Relaxed structures from a DFT study of these cases:
- bulk polar (Pca21) Hf0.5Zr0.5O2; ordered alloy, stress-free
- bulk tetragonal MoSi2; stress-free
- a shorted capacitor of polar (Pca21) Hf0.5Zr0.5O2 (001) between Si-ended MoSi2(001) electrodes; 8 cation planes thick, ordered alloy, tetragonal MoSi2 strained to fit the film, abrupt single-domain model

They can include metastable forms, forms that only their symmetry keeps from distorting, and reference structures, such as a clean host or a free molecule. Many lattices were held, and may come from another functional. Learned potentials proposed many of the starting structures, and made any amorphous part.

A periodic stack of film and electrode (16 Hf, 15 Mo, 64 O, 30 Si and 16 Zr atoms), relaxed in r2SCAN+rVV10 with its third lattice vector free:
141
Lattice="5.2469 5.0351 0 -5.2438 5.0351 0 1.0936 2.675 32.8447" pbc="T T T"
Hf -0.149 4.906 0.092
O 3.37 5.942 0.628
O 0.753 6.649 0.592
O 0.737 1.606 0.712
O -1.804 6.027 0.789
O -3.848 4.022 1.015
O -1.194 3.536 1.226
O 1.379 3.999 1.269
O -1.227 8.657 1.26
Hf 0.197 2.591 2.541
Zr -2.448 4.96 2.501
Hf 0.158 7.608 2.456
Zr 2.807 4.924 2.562
O 1.946 6.684 3.109
O -0.65 5.913 3.19
O 4.567 5.926 3.191
O -3.299 6.656 3.198
O -1.371 3.574 3.746
O 1.211 9.004 3.671
O 1.247 3.971 3.784
O -1.362 8.568 3.768
Zr 2.463 7.605 5.018
Hf -0.152 9.946 5.029
Hf -0.162 4.915 5.052
Zr -2.777 7.615 5.075
O 3.305 5.867 5.639
O 0.68 1.602 5.695
O -1.925 5.877 5.678
O 0.689 6.64 5.685
O 1.392 8.998 6.249
O -1.221 3.528 6.281
O 1.379 3.964 6.298
O -1.209 8.582 6.291
Hf 0.183 2.593 7.569
Zr -2.437 4.923 7.565
Zr 2.807 4.93 7.577
Hf 0.192 7.622 7.556
O -0.652 5.897 8.197
O 4.594 5.893 8.193
O -3.279 6.673 8.172
O 1.971 6.678 8.172
O -1.351 3.547 8.812
O 1.246 3.975 8.815
O -1.35 8.573 8.81
O 1.253 9.005 8.799
Hf -0.166 4.927 10.087
Zr -2.781 7.61 10.09
Zr 2.47 7.626 10.1
Hf -0.148 9.945 10.073
O 0.652 1.628 10.687
O -1.948 5.868 10.681
O 3.309 5.858 10.674
O 0.681 6.67 10.691
O -1.238 3.547 11.341
O 1.367 3.973 11.33
O -1.21 8.571 11.336
O 1.386 9.024 11.343
Hf 0.17 2.595 12.579
Zr 2.814 4.911 12.574
Hf 0.218 7.623 12.596
Zr -2.419 4.955 12.656
O -0.583 5.851 13.125
O -3.273 6.747 13.108
O 2.046 6.704 13.114
O 4.604 5.872 13.237
O -1.294 3.516 13.878
O 1.255 3.99 13.875
O -1.343 8.551 13.851
O 1.285 9.006 13.88
Hf -0.186 4.943 15.143
Zr 2.537 7.534 15.075
Zr -2.843 7.647 15.075
Hf -0.191 9.895 15.094
O -2.101 5.744 15.268
O 0.68 6.741 15.453
O 0.612 1.601 15.656
O 3.28 5.76 15.749
O 1.299 4.014 16.385
O -1.22 8.46 16.374
O -1.348 3.442 16.454
O 1.323 8.938 16.478
Zr -2.576 5.218 17.296
O -0.572 5.641 17.335
Hf 0.154 2.609 17.531
Hf 0.232 7.409 17.477
O -3.082 7.103 17.642
Zr 2.86 4.575 17.713
O 4.845 5.671 18.096
O 2.076 6.566 18.131
Si 0.991 3.907 19.817
Si -2.048 4.627 19.847
Si 2.167 6.796 19.82
Si -1.127 7.924 19.781
Si -0.196 10.653 19.794
Mo 3.078 4.769 21.104
Mo -0.029 5.817 21.135
Mo -3.171 6.762 21.09
Mo 4.211 7.742 21.073
Mo 0.991 8.776 21.073
Si 1.009 3.748 22.346
Si -2.122 4.771 22.335
Si 2.068 6.777 22.385
Si -1.115 7.794 22.352
Si -0.027 10.789 22.369
Si 3.108 4.764 23.684
Si -0.035 5.76 23.665
Si -3.178 6.778 23.651
Si 4.161 7.783 23.663
Si 1.012 8.784 23.667
Mo 1.013 3.749 24.965
Mo 2.061 6.78 24.961
Mo -1.085 7.781 24.973
Mo 3.108 9.797 24.956
Mo -0.025 10.799 24.96
Si 4.169 7.794 26.247
Si 1.018 8.793 26.247
Si 3.11 4.743 26.255
Si -0.052 5.758 26.263
Si -3.18 6.775 26.252
Si 2.051 6.721 27.52
Si -0.065 10.805 27.532
Si 1.031 3.776 27.592
Si -1.075 7.777 27.604
Si 3.12 9.799 27.586
Mo -0.033 5.744 28.832
Mo -3.132 6.789 28.831
Mo 4.148 7.782 28.769
Mo 0.983 8.764 28.832
Mo 3.117 4.775 28.857
Si 2.096 6.826 29.985
Si 0.127 10.831 30.031
Si 0.909 3.656 30.155
Si 2.975 9.771 30.163
Si -1.169 7.759 30.305
O -1.773 9.134 31.106
O 2.229 6.623 31.631
O -0.599 6.837 31.625
O -0.063 11.154 31.658
Zr 3.578 5.272 32.823
Hf 6.129 7.681 32.839
Zr 3.604 10.298 32.803

A periodic stack of film and electrode (16 Hf, 15 Mo, 63 O, 30 Si and 16 Zr atoms), relaxed in r2SCAN+rVV10 with its third lattice vector free:
140
Lattice="5.2469 5.0351 0 -5.2438 5.0351 0 0.9178 3.0134 32.822" pbc="T T T"
Hf -0.234 5.052 0.041
Hf 4.981 5.125 0.018
Zr 2.405 2.793 0.062
O 3.303 6.07 0.63
O 0.669 6.772 0.617
O 0.677 1.733 0.714
O -1.915 6.153 0.721
O -3.944 4.143 1.037
O -1.264 3.68 1.205
O 1.302 4.152 1.278
O -1.336 8.778 1.285
Hf 0.11 2.748 2.544
Zr -2.53 5.112 2.483
Hf 0.091 7.759 2.472
Zr 2.73 5.084 2.583
O 1.869 6.84 3.119
O -0.738 6.062 3.171
O 4.493 6.075 3.185
O -3.368 6.821 3.174
O -1.452 3.725 3.737
O 1.14 9.168 3.678
O 1.164 4.127 3.784
O -1.435 8.725 3.779
Zr 2.383 7.77 5.027
Hf -0.233 10.101 5.038
Zr 2.385 2.737 5.077
Hf -0.248 5.073 5.05
O 3.219 6.021 5.629
O 0.595 1.766 5.681
O -2.012 6.03 5.668
O 0.6 6.804 5.67
O -1.306 3.684 6.278
O 1.292 4.125 6.296
O -1.297 8.737 6.295
O 1.305 9.158 6.254
Hf 0.1 2.75 7.569
Zr -2.519 5.079 7.57
Zr 2.723 5.084 7.58
Hf 0.107 7.778 7.559
O -0.731 6.047 8.187
O 4.516 6.043 8.179
O -3.358 6.834 8.159
O 1.891 6.839 8.158
O -1.431 3.698 8.81
O 1.166 4.132 8.814
O -1.43 8.725 8.811
O 1.173 9.161 8.799
Hf -0.25 5.078 10.089
Zr -2.865 7.763 10.091
Zr 2.386 7.779 10.101
Hf -0.233 10.097 10.074
O 0.564 1.786 10.673
O -2.037 6.013 10.666
O 3.219 6.003 10.658
O 0.593 6.828 10.676
O -1.324 3.696 11.34
O 1.28 4.127 11.327
O -1.296 8.719 11.333
O 1.299 9.179 11.342
Hf 0.089 2.745 12.577
Zr 2.731 5.059 12.573
Hf 0.136 7.773 12.593
Zr -2.501 5.104 12.657
O -0.658 5.993 13.105
O -3.349 6.902 13.09
O 1.97 6.86 13.095
O 4.528 6.011 13.215
O -1.422 8.696 13.847
O -1.37 3.66 13.875
O 1.179 4.141 13.87
O 1.206 9.155 13.875
Hf -0.265 5.092 15.134
Zr 2.455 7.682 15.067
Zr -2.923 7.791 15.073
Hf -0.271 10.043 15.085
O -2.187 5.882 15.246
O 0.594 6.894 15.431
O 0.518 1.76 15.624
O 3.193 5.901 15.722
O -1.432 3.585 16.449
O 1.217 4.164 16.377
O -1.299 8.607 16.365
O 1.24 9.085 16.467
Zr -2.65 5.352 17.287
O -0.649 5.787 17.31
Hf 0.076 2.754 17.518
Hf 0.153 7.556 17.468
O -3.163 7.24 17.602
Zr 2.781 4.718 17.702
O 4.763 5.814 18.07
O 2 6.71 18.11
Si 0.918 4.048 19.799
Si -2.122 4.772 19.83
Si 2.092 6.94 19.8
Si -1.204 8.069 19.764
Si -0.271 10.794 19.77
Mo 4.138 7.886 21.049
Mo 0.919 8.92 21.047
Mo 3.004 4.915 21.083
Mo -0.101 5.961 21.113
Mo -3.244 6.904 21.068
Si 0.937 3.893 22.326
Si -2.191 4.913 22.314
Si -1.187 7.938 22.331
Si -0.099 10.935 22.347
Si 1.996 6.923 22.365
Si -0.107 5.908 23.643
Si -3.252 6.919 23.627
Si 4.092 7.927 23.642
Si 0.94 8.931 23.648
Si 3.037 4.909 23.663
Mo 0.942 3.894 24.94
Mo 1.992 6.924 24.943
Mo -1.158 7.925 24.94
Mo 3.038 9.938 24.932
Mo -0.102 10.944 24.938
Si 3.034 4.893 26.241
Si -0.112 5.896 26.232
Si -3.254 6.918 26.228
Si 4.096 7.938 26.233
Si 0.944 8.941 26.239
Si 1.997 6.919 27.505
Si -1.149 7.913 27.525
Si -0.119 10.947 27.525
Si 0.958 3.894 27.577
Si 3.021 9.941 27.564
Mo -0.105 5.882 28.769
Mo -3.255 6.918 28.791
Mo 4.088 7.947 28.76
Mo 0.907 8.931 28.829
Mo 3.07 4.898 28.853
Si 1.993 6.913 29.973
Si -1.238 7.846 30.066
Si -0.033 11.026 30.065
Si 1.08 3.895 30.228
Si 2.919 9.924 30.165
O 1.976 6.968 31.642
O -0.918 7.342 31.644
O -0.274 11.463 31.678
Zr 3.338 10.748 32.773
